Relaxed structures from a DFT study of an adatom of Bi on free-standing monolayer 1T-ZrS2

They can include metastable forms and reference structures, such as a clean host or a free molecule. Learned potentials proposed many of the starting structures, and made any amorphous part.

A slab (BiS72Zr36, charge +1, net moment 2 μB), relaxed in rev-vdW-DF2:
109
Lattice="21.9866 0 0 -10.9933 19.041 0 0 0 19" pbc="T T F"
S 1.831 1.063 6.801
S 5.583 1.107 6.845
S 12.827 13.653 6.85
S -7.324 16.921 6.8
S 10.991 16.923 6.806
S 9.182 1.075 6.948
S 20.072 1.106 6.85
S -0.026 4.24 6.89
S 3.691 4.241 6.889
S 7.354 4.24 6.949
S -1.851 7.402 6.93
S 1.833 7.407 6.904
S 5.517 7.402 6.929
S -3.676 10.562 6.93
S -0.004 10.575 6.916
S 3.67 10.576 6.916
S 7.342 10.563 6.93
S -5.501 13.723 6.89
S 9.168 13.725 6.892
S -1.829 13.75 6.904
S 1.833 13.757 6.916
S 5.496 13.751 6.904
S -3.643 16.943 6.889
S 0.008 16.943 6.929
S 3.658 16.943 6.929
S 7.31 16.943 6.891
S 12.827 1.077 6.966
S 16.471 1.075 6.95
S 11.004 4.237 6.988
S 14.649 4.237 6.989
S 18.298 4.24 6.951
S 9.178 7.395 6.966
S 12.827 7.393 6.989
S 16.475 7.395 6.968
S 11 10.553 6.951
S 14.654 10.553 6.951
Zr 3.753 0.051 8.138
Zr 21.898 0.052 8.15
Zr 12.827 15.763 8.145
Zr 1.833 3.186 8.289
Zr 3.663 6.356 8.349
Zr -5.485 15.861 8.289
Zr -1.824 15.861 8.349
Zr 9.151 15.861 8.293
Zr 11.004 0.002 8.405
Zr 14.649 0.002 8.405
Zr -1.846 3.206 8.384
Zr 5.511 3.206 8.382
Zr 9.17 3.178 8.424
Zr 12.826 3.177 8.449
Zr 16.482 3.178 8.426
Zr 10.997 6.345 8.449
Zr 14.656 6.345 8.45
Zr -3.671 6.354 8.407
Zr 0.003 6.356 8.35
Zr 7.337 6.354 8.405
Zr -1.829 9.522 8.376
Zr 1.833 9.525 8.363
Zr 5.496 9.521 8.375
Zr 9.159 9.51 8.406
Zr 12.826 9.51 8.426
Zr 16.494 9.51 8.407
Zr -7.307 12.665 8.385
Zr -3.654 12.691 8.35
Zr 0.004 12.692 8.363
Zr 3.662 12.692 8.363
Zr 7.321 12.691 8.351
Zr 10.973 12.665 8.385
Zr 1.833 15.865 8.375
Zr 5.491 15.861 8.35
Zr -3.629 19.037 8.382
Zr 7.294 19.037 8.384
S -9.157 17.982 9.647
S 0.022 2.059 9.736
S 3.644 2.055 9.731
S -7.367 14.857 9.734
S 11.035 14.856 9.735
S -5.558 17.995 9.731
S 9.222 17.995 9.736
S 7.308 2.103 9.839
S 18.344 2.104 9.841
S -1.81 5.285 9.835
S 1.833 5.256 9.785
S 5.477 5.285 9.834
S 0.008 8.455 9.817
S 3.659 8.455 9.816
S -1.834 11.645 9.817
S 1.833 11.636 9.817
S 5.501 11.645 9.817
S -5.488 11.656 9.836
S 9.155 11.655 9.836
S 12.827 11.66 9.842
S -3.692 14.826 9.784
S -0.009 14.808 9.816
S 3.675 14.808 9.817
S 7.357 14.825 9.787
S -1.846 17.967 9.833
S 5.511 17.967 9.835
S 10.986 2.102 9.88
S 14.665 2.102 9.881
S 9.147 5.289 9.88
S 12.826 5.289 9.903
S 16.506 5.289 9.881
S -3.652 8.469 9.852
S 7.318 8.469 9.851
S 10.986 8.475 9.881
S 14.666 8.475 9.881
S 1.833 17.969 9.851
Bi -9.122 18.031 12.2

A slab (BiS72Zr36, net moment 1 μB), relaxed in rev-vdW-DF2:
109
Lattice="21.9866 0 0 -10.9933 19.041 0 0 0 19" pbc="T T F"
S -0.003 10.576 7.048
S -1.84 13.755 7.045
S 1.833 13.754 7.048
S 5.512 1.103 7.088
S 9.157 1.07 7.083
S 12.832 1.066 7.073
S 16.508 1.058 7.099
S -0.005 4.221 7.074
S 3.679 4.227 7.107
S 7.32 4.23 7.115
S 10.994 4.239 7.098
S 14.673 4.224 7.097
S 18.332 4.217 7.101
S -1.832 7.395 7.067
S 1.83 7.398 7.066
S 5.508 7.401 7.087
S 9.167 7.403 7.105
S 12.821 7.402 7.101
S 16.486 7.397 7.077
S -3.673 10.574 7.057
S 3.669 10.575 7.06
S 7.339 10.571 7.089
S 10.991 10.587 7.121
S 14.645 10.575 7.089
S 9.174 13.74 7.111
S 12.794 13.714 7.092
S -5.517 13.763 7.08
S 5.503 13.757 7.067
S -7.366 16.947 7.129
S -3.684 16.935 7.078
S -0.001 16.933 7.053
S 3.674 16.929 7.065
S 7.336 16.934 7.074
S 1.739 1.013 7.219
S 20.242 1.008 7.216
S 10.985 17.028 7.22
Zr 11.009 0.004 8.514
Zr 3.728 0.071 8.478
Zr 1.832 3.182 8.534
Zr 9.171 3.175 8.549
Zr 12.836 3.17 8.538
Zr -3.651 6.335 8.529
Zr -0.005 6.335 8.532
Zr 14.667 6.34 8.54
Zr 3.651 6.357 8.523
Zr -1.832 9.516 8.508
Zr 1.827 9.522 8.506
Zr 5.491 9.524 8.526
Zr 16.495 9.504 8.52
Zr -3.662 12.691 8.498
Zr 0 12.693 8.495
Zr 3.66 12.698 8.506
Zr 7.313 12.7 8.526
Zr 12.794 15.775 8.477
Zr -1.828 15.867 8.495
Zr 1.836 15.87 8.505
Zr 5.504 15.878 8.532
Zr 9.152 15.863 8.535
Zr 3.681 19.036 8.526
Zr 18.338 0.005 8.557
Zr 5.507 3.206 8.612
Zr 16.503 3.166 8.57
Zr 20.159 3.157 8.559
Zr 11.002 6.342 8.566
Zr 7.334 6.355 8.553
Zr 9.156 9.512 8.556
Zr 12.829 9.511 8.555
Zr -7.309 12.673 8.557
Zr 10.97 12.668 8.617
Zr -5.497 15.867 8.562
Zr -3.637 19.034 8.551
Zr 21.975 0.005 8.891
S 3.667 2.104 10.026
S 7.346 2.11 10.012
S 11.002 2.104 9.989
S 14.655 2.104 9.996
S 18.317 2.118 10.035
S -1.832 5.314 10.001
S 1.835 5.314 9.993
S 5.487 5.315 10.017
S 9.161 5.288 10.009
S 12.836 5.282 10.001
S 16.499 5.297 9.998
S -3.656 8.471 9.973
S -0.001 8.474 9.964
S 3.653 8.475 9.975
S 7.317 8.469 10.003
S 10.993 8.461 10.012
S 14.672 8.46 9.994
S -5.477 11.632 9.98
S -1.832 11.642 9.952
S 1.824 11.641 9.955
S 5.479 11.64 9.975
S 9.133 11.631 10.021
S 12.839 11.625 10.018
S -7.331 14.789 9.987
S -3.653 14.804 9.969
S -0.004 14.808 9.95
S 3.653 14.806 9.963
S 7.308 14.795 9.994
S 11.005 14.815 10.029
S -5.478 17.997 9.986
S -1.818 17.969 9.975
S 1.828 17.973 9.968
S 5.474 17.971 9.999
S 0.02 2.29 10.111
S -8.962 17.869 10.114
S 9.018 17.88 10.111
Bi -10.479 18.744 11.955

A slab (BiS72Zr36, charge -1), relaxed in rev-vdW-DF2:
109
Lattice="21.9866 0 0 -10.9933 19.041 0 0 0 19" pbc="T T F"
S 9.147 1.032 7.212
S 12.843 1.057 7.245
S 3.671 4.233 7.201
S 7.342 4.224 7.164
S 11.025 4.244 7.212
S 5.495 7.424 7.163
S 9.206 7.437 7.189
S 3.628 10.58 7.217
S 7.356 10.613 7.216
S 1.801 13.733 7.246
S -0.03 16.907 7.243
S 5.451 1.005 7.288
S 14.699 4.252 7.333
S 1.75 7.381 7.301
S 12.888 7.433 7.304
S -0.052 10.55 7.33
S 11.045 10.635 7.313
S -1.868 13.727 7.322
S 5.506 13.776 7.251
S -3.706 16.893 7.319
S 3.675 16.933 7.271
S 16.546 1.053 7.375
S 16.564 7.385 7.44
S -3.658 10.56 7.408
S 14.696 10.601 7.391
S -5.505 13.757 7.402
S 9.207 13.81 7.363
S 12.843 13.82 7.443
S -7.364 16.92 7.449
S 7.37 16.984 7.401
S 1.733 0.959 7.512
S -1.851 7.365 7.474
S -0.152 4.17 7.55
S 18.487 4.172 7.627
S 11.019 17.071 7.614
S 20.238 1.111 7.791
Zr 9.177 3.183 8.625
Zr 7.335 6.354 8.584
Zr 5.509 9.532 8.623
Zr 7.327 0.007 8.718
Zr 10.982 0.008 8.673
Zr 1.873 3.188 8.671
Zr 5.514 3.179 8.66
Zr 12.848 3.173 8.713
Zr 10.998 6.348 8.667
Zr 3.673 6.355 8.657
Zr 1.837 9.51 8.729
Zr 9.162 9.533 8.67
Zr -0.003 12.686 8.748
Zr 3.667 12.684 8.678
Zr 7.339 12.724 8.719
Zr -1.836 15.865 8.744
Zr 1.827 15.864 8.671
Zr 14.624 0.008 8.759
Zr 16.527 3.195 8.815
Zr 14.662 6.352 8.813
Zr 12.828 9.528 8.786
Zr -3.663 12.691 8.839
Zr 10.996 12.709 8.835
Zr 5.486 15.853 8.756
Zr 3.661 0.038 8.869
Zr 0.029 6.305 8.893
Zr -5.483 9.515 8.861
Zr -1.819 9.497 8.876
Zr -7.324 12.707 8.861
Zr -5.503 15.887 8.858
Zr 9.19 15.903 8.876
Zr 7.254 19.028 8.912
Zr -3.645 6.317 8.98
Zr -9.163 15.897 8.966
Zr -0.006 0.034 9.321
Zr 20.178 3.078 9.408
S 7.362 2.147 10.116
S 10.96 2.115 10.12
S 5.545 5.317 10.082
S 9.146 5.297 10.081
S 7.325 8.45 10.081
S 3.713 8.475 10.117
S 5.479 11.61 10.121
S 14.564 2.089 10.213
S 3.786 2.191 10.21
S 12.778 5.281 10.181
S 1.971 5.358 10.215
S 10.959 8.446 10.158
S 1.858 11.641 10.168
S 9.127 11.604 10.191
S 7.243 14.743 10.23
S 0.016 14.818 10.174
S 3.625 14.787 10.154
S -1.815 18.001 10.163
S 1.788 17.963 10.153
S 16.43 5.278 10.331
S 0.065 8.499 10.282
S 14.631 8.46 10.273
S -5.484 11.642 10.309
S 12.816 11.617 10.28
S -1.798 11.664 10.27
S -3.623 14.825 10.264
S 5.377 17.925 10.266
S -5.427 18.016 10.268
S -3.662 8.5 10.36
S -7.286 14.798 10.352
S 10.972 14.774 10.356
S 17.973 2.031 10.504
S -1.793 5.383 10.52
S 8.875 17.745 10.544
S -9.025 17.97 10.499
S 0.473 2.456 10.554
Bi 20.735 1.064 11.837
